Relaxed structures: Pnma PtSi(011) on Im-3m Li(110)

3 cells of PtSi(011) on 14 of Li(110), with [11-1] along [1-1-5]; the film is strained by +1.1% and +1.1% in the plane and −0.9% along its normal. The learned potential PET-MAD placed the film on the substrate, for up to three pairs of terminations. DFT then relaxed up to 6 Å on each side of the interface, with the rest of the substrate held and the rest of the film rigid, and the same atoms of each slab alone.

The interface (70 Li, 48 Pt and 48 Si atoms), relaxed in r2SCAN+rVV10:
166
Lattice="7.0198 5.6728 0 -7.0198 11.3457 0 0 0 35.84" pbc="T T F"
Li -0.009 0.017 6.964
Li -1.011 2.853 6.964
Li 1.997 2.853 6.964
Li -2.014 5.69 6.964
Li 0.994 5.69 6.964
Li 4.003 5.69 6.964
Li -3.017 8.526 6.964
Li -0.009 8.526 6.964
Li 3 8.526 6.964
Li -4.02 11.363 6.964
Li -1.012 11.363 6.964
Li 1.997 11.363 6.964
Li -2.014 14.199 6.964
Li 0.994 14.199 6.964
Li 1.008 1.421 9.324
Li 0.005 4.258 9.324
Li 3.013 4.258 9.324
Li -4.006 7.094 9.324
Li -0.998 7.094 9.324
Li 2.011 7.094 9.324
Li 5.019 7.094 9.324
Li -5.009 9.931 9.324
Li -2.001 9.931 9.324
Li 1.008 9.931 9.324
Li 4.016 9.931 9.324
Li -3.004 12.767 9.324
Li 0.005 12.767 9.324
Li -0.998 15.603 9.324
Li 0 0 11.74
Li -1.003 2.836 11.74
Li 2.006 2.836 11.74
Li -2.006 5.673 11.74
Li 1.003 5.673 11.74
Li 4.011 5.673 11.74
Li -3.009 8.509 11.74
Li 0 8.509 11.74
Li 3.008 8.509 11.74
Li -4.011 11.346 11.74
Li -1.003 11.346 11.74
Li 2.006 11.346 11.74
Li -2.006 14.182 11.74
Li 1.003 14.182 11.74
Li -0.062 4.076 13.91
Li -2.788 12.914 14.03
Li 1.282 1.412 14.111
Li 2.017 7.048 14.079
Li -4.046 7.084 14.057
Li 4.099 9.693 14.102
Li 1.239 9.815 14.115
Li -1.839 9.896 14.133
Li 0.073 12.829 14.072
Li -1.159 15.532 14.123
Li 2.825 4.204 14.227
Li 5.35 7.058 14.248
Li -1.027 6.992 14.294
Li -4.926 9.883 14.32
Li 0.357 5.15 16.319
Li 3.687 6.203 16.29
Li -6.793 11.02 16.331
Li -3.286 11.621 16.321
Li -3.115 5.789 16.391
Li 0.244 11.017 16.366
Li 3.983 3.465 16.84
Li 0.371 7.932 16.81
Li -0.696 13.768 16.944
Li -2.158 8.735 17.049
Li 2.815 8.816 16.959
Li 1.492 2.49 17.069
Li -1.434 2.795 17.131
Li -5.016 8.386 17.124
Si 2.159 5.185 18.079
Si 5.576 5.978 18.059
Si -1.322 6.091 18.064
Si -4.932 10.896 18.065
Si 2.092 10.951 18.083
Si -1.456 11.631 18.093
Pt 0.032 4.2 18.902
Pt -3.471 7.065 18.917
Pt 3.523 7.061 18.904
Pt -0.012 9.841 18.899
Pt -3.536 12.737 18.875
Pt 0.001 15.527 18.902
Pt 4.159 9.922 19.109
Pt 0.627 12.693 19.123
Pt 0.576 1.333 19.208
Pt 0.668 7.015 19.225
Pt -2.927 9.894 19.235
Pt 4.134 4.225 19.279
Si -1.477 2.406 19.928
Si 2.031 3.165 19.93
Si -1.439 8.058 19.932
Si -4.995 8.84 19.944
Si 2.074 8.886 19.893
Si -1.472 13.705 19.898
Si 0.325 5.255 21.076
Si -3.19 5.99 21.07
Si 3.835 6.005 21.087
Si -6.71 10.917 21.072
Si 0.316 10.916 21.058
Si -3.196 11.674 21.061
Pt -1.754 4.224 21.895
Pt 1.76 7.016 21.936
Pt -1.759 9.888 21.927
Pt -5.272 12.689 21.915
Pt 1.745 12.688 21.905
Pt -1.751 15.56 21.943
Pt 2.343 4.166 22.183
Pt -1.17 7.07 22.2
Pt 5.847 7.078 22.195
Pt -4.684 9.846 22.189
Pt 2.344 9.846 22.164
Pt -1.174 12.74 22.167
Si 0.262 3.181 23.016
Si -3.255 8.063 23.015
Si 3.769 8.075 23.018
Si 0.263 8.854 23.014
Si -3.251 13.73 23.014
Si 0.258 14.515 23.02
Si -1.517 5.202 24.105
Si 5.502 5.202 24.105
Si 1.979 6.036 24.109
Si -1.517 10.875 24.105
Si -5.041 11.709 24.109
Si 1.979 11.709 24.109
Pt -0.096 1.331 24.973
Pt 3.417 4.241 24.967
Pt -0.096 7.004 24.973
Pt -3.603 9.913 24.967
Pt 3.417 9.913 24.967
Pt -0.096 12.677 24.973
Pt 0.502 4.193 25.205
Pt -3.013 7.049 25.206
Pt 4.007 7.049 25.206
Pt 0.502 9.866 25.205
Pt -3.013 12.722 25.206
Pt 0.502 15.539 25.205
Si 1.939 2.415 26.053
Si -1.572 3.156 26.051
Si 1.939 8.087 26.053
Si -1.572 8.829 26.051
Si 1.939 13.76 26.053
Si -1.572 14.502 26.051
Si 0.227 0.333 27.238
Si 3.736 5.251 27.235
Si 0.227 6.006 27.238
Si -3.284 10.924 27.235
Si 3.736 10.924 27.235
Si 0.227 11.679 27.238
Pt 1.666 4.168 27.94
Pt -1.845 7.093 27.938
Pt 5.175 7.093 27.938
Pt -5.354 9.841 27.94
Pt 1.666 9.841 27.94
Pt -1.845 12.765 27.938
Pt -1.219 4.207 28.16
Pt 2.286 7.05 28.166
Pt -1.219 9.879 28.16
Pt -4.733 12.723 28.166
Pt 2.286 12.723 28.166
Pt -1.219 15.552 28.16
Si 0.2 2.366 28.945
Si 3.71 3.217 28.935
Si 0.2 8.039 28.945
Si -3.31 8.89 28.935
Si 3.71 8.89 28.935
Si 0.2 13.712 28.945

The strained slab of Pnma PtSi(011) alone (48 Pt and 48 Si atoms), relaxed in r2SCAN+rVV10:
96
Lattice="7.0198 5.6728 0 -7.0198 11.3457 0 0 0 24" pbc="T T F"
Si 2.065 5.219 6.519
Si -1.457 6.01 6.503
Si 5.563 6.01 6.503
Si -4.954 10.892 6.519
Si 2.065 10.892 6.519
Si -1.457 11.683 6.503
Pt -0.03 4.22 7.442
Pt -0.03 9.893 7.442
Pt -0.03 15.566 7.442
Pt -3.533 7.012 7.456
Pt 3.486 7.012 7.456
Pt -3.533 12.685 7.456
Pt 0.635 1.313 7.631
Pt 4.141 4.245 7.64
Pt 0.635 6.986 7.631
Pt -2.879 9.918 7.64
Pt 4.141 9.918 7.64
Pt 0.635 12.659 7.631
Si -1.449 2.384 8.278
Si 2.054 3.173 8.271
Si -1.449 8.057 8.278
Si -4.966 8.846 8.271
Si 2.054 8.846 8.271
Si -1.449 13.729 8.278
Si 0.356 5.274 9.509
Si -3.144 5.952 9.518
Si 3.875 5.952 9.518
Si -6.664 10.947 9.509
Si 0.356 10.947 9.509
Si -3.144 11.625 9.518
Pt -1.694 4.215 10.386
Pt 1.82 7 10.38
Pt -1.694 9.888 10.386
Pt -5.2 12.673 10.38
Pt 1.82 12.673 10.38
Pt -1.694 15.561 10.386
Pt 2.395 4.139 10.56
Pt -1.106 7.076 10.572
Pt 5.914 7.076 10.572
Pt -4.624 9.812 10.56
Pt 2.396 9.812 10.56
Pt -1.106 12.749 10.572
Si 0.328 3.171 11.439
Si -3.18 8.051 11.434
Si 3.84 8.051 11.434
Si 0.328 8.844 11.439
Si -3.18 13.724 11.434
Si 0.328 14.517 11.439
Si -1.444 5.198 12.535
Si 5.576 5.198 12.535
Si 2.052 6.033 12.539
Si -1.444 10.871 12.535
Si -4.968 11.705 12.539
Si 2.052 11.705 12.539
Pt -0.023 1.327 13.403
Pt 3.49 4.237 13.397
Pt -0.023 7 13.403
Pt -3.53 9.909 13.397
Pt 3.49 9.909 13.397
Pt -0.023 12.673 13.403
Pt 0.575 4.189 13.636
Pt -2.94 7.045 13.637
Pt 4.08 7.045 13.637
Pt 0.575 9.862 13.636
Pt -2.94 12.718 13.637
Pt 0.575 15.535 13.636
Si 2.012 2.411 14.484
Si -1.499 3.152 14.481
Si 2.012 8.084 14.484
Si -1.499 8.825 14.481
Si 2.012 13.757 14.484
Si -1.499 14.498 14.481
Si 0.3 0.329 15.668
Si -3.21 5.247 15.666
Si 3.809 5.247 15.666
Si 0.3 6.002 15.668
Si -3.21 10.92 15.666
Si 0.3 11.675 15.668
Pt 1.739 4.164 16.371
Pt -1.772 7.089 16.368
Pt 5.248 7.089 16.368
Pt -5.281 9.837 16.371
Pt 1.739 9.837 16.371
Pt -1.772 12.762 16.368
Pt -1.146 4.203 16.59
Pt 2.359 7.046 16.596
Pt -1.146 9.876 16.59
Pt -4.66 12.719 16.596
Pt 2.359 12.719 16.596
Pt -1.146 15.548 16.59
Si 0.273 2.363 17.376
Si 3.783 3.213 17.366
Si 0.273 8.036 17.376
Si -3.237 8.886 17.366
Si 3.783 8.886 17.366
Si 0.273 13.708 17.376
